Relaxed crystal structures

Tm (Fm-3m), relaxed in r2SCAN:
{"group": "Fm-3m", "cell": {"a": 4.939}, "sites": [["Tm", "4a", 0, 0, 0]]}

TmZr3 (P63/mmc), relaxed in r2SCAN:
{"group": "P6_3/mmc", "cell": {"a": 6.637, "c": 5.191}, "sites": [["Tm", "2c", "1/3", "2/3", 0.25], ["Zr", "6h", 0.8374, 0.6748, 0.25]]}

La3Tm (Pm-3m), relaxed in r2SCAN:
{"group": "Pm-3m", "cell": {"a": 5.211}, "sites": [["Tm", "1a", 0, 0, 0], ["La", "3c", 0, 0.5, 0.5]]}

TmZr3 (Pm-3m), relaxed in r2SCAN:
{"group": "Pm-3m", "cell": {"a": 4.614}, "sites": [["Tm", "1a", 0, 0, 0], ["Zr", "3c", 0, 0.5, 0.5]]}

La3Tm (P63/mmc), relaxed in r2SCAN:
{"group": "P6_3/mmc", "cell": {"a": 7.54, "c": 5.922}, "sites": [["Tm", "2c", "1/3", "2/3", 0.25], ["La", "6h", 0.8296, 0.6592, 0.25]]}

Tm2Zr5Nb (Amm2), relaxed in r2SCAN:
{"group": "Amm2", "cell": {"a": 5.147, "b": 6.571, "c": 11.342}, "sites": [["Tm", "2a", 0, 0, 0.333], ["Nb", "2a", 0, 0, 0.844], ["Zr", "4d", 0, 0.2431, 0.0813], ["Tm", "2b", 0.5, 0, 0.6695], ["Zr", "2b", 0.5, 0, 0.1592], ["Zr", "4e", 0.5, 0.2398, 0.9153]]}

TmZr2 (P6/mmm), relaxed in r2SCAN:
{"group": "P6/mmm", "cell": {"a": 5.111, "c": 3.298}, "sites": [["Tm", "1a", 0, 0, 0], ["Zr", "2d", "1/3", "2/3", 0.5]]}

Pr3Tm (Pm-3m), relaxed in r2SCAN:
{"group": "Pm-3m", "cell": {"a": 5.178}, "sites": [["Tm", "1a", 0, 0, 0], ["Pr", "3c", 0, 0.5, 0.5]]}

TmB2C (R-3m), relaxed in r2SCAN:
{"group": "R-3m", "cell": {"a": 6.55, "c": 10.52}, "sites": [["Tm", "3a", 0, 0, 0], ["Tm", "6c", 0, 0, 0.3082], ["B", "18g", 0.2739, 0, 0.5], ["C", "9d", 0.5, 0, 0.5]]}

Tm2BeB3C2 (Pmc21), relaxed in PBEsol:
{"group": "Pmc2_1", "cell": {"a": 3.554, "b": 7.003, "c": 6.705}, "sites": [["Tm", "2b", 0.5, 0.9348, 0.6915], ["Tm", "2b", 0.5, 0.5557, 0.3231], ["Be", "2a", 0, 0.7759, 0.1439], ["B", "2a", 0, 0.7169, 0.865], ["B", "2a", 0, 0.8463, 0.4162], ["B", "2a", 0, 0.6633, 0.6026], ["C", "2a", 0, 0.9341, 0.9527], ["C", "2a", 0, 0.5545, 0.0405]]}

Tm2B5C (Pmc21), relaxed in PBEsol:
{"group": "Pmc2_1", "cell": {"a": 3.566, "b": 6.982, "c": 6.739}, "sites": [["Tm", "2b", 0.5, 0.9375, 0.6915], ["Tm", "2b", 0.5, 0.5592, 0.3193], ["B", "2a", 0, 0.7766, 0.1575], ["B", "2a", 0, 0.7119, 0.8537], ["B", "2a", 0, 0.8314, 0.4107], ["B", "2a", 0, 0.6493, 0.6019], ["B", "2a", 0, 0.9327, 0.963], ["C", "2a", 0, 0.571, 0.046]]}

Tm2BeB3C2 (Pmc21), relaxed in r2SCAN:
{"group": "Pmc2_1", "cell": {"a": 3.599, "b": 7.017, "c": 6.749}, "sites": [["Tm", "2b", 0.5, 0.9349, 0.6915], ["Tm", "2b", 0.5, 0.5554, 0.3241], ["Be", "2a", 0, 0.7754, 0.1436], ["B", "2a", 0, 0.7169, 0.8641], ["B", "2a", 0, 0.847, 0.4155], ["B", "2a", 0, 0.6634, 0.6024], ["C", "2a", 0, 0.9332, 0.9532], ["C", "2a", 0, 0.5549, 0.0403]]}

Tm2BeB3C2 (Amm2), relaxed in r2SCAN:
{"group": "Amm2", "cell": {"a": 3.56, "b": 13.568, "c": 3.535}, "sites": [["Tm", "4e", 0.5, 0.1388, 0.5], ["Be", "2a", 0, 0, 0.2694], ["B", "2a", 0, 0, 0.7717], ["C", "4d", 0, 0.1014, 0.9934], ["B", "4d", 0, 0.216, -0.0162]]}
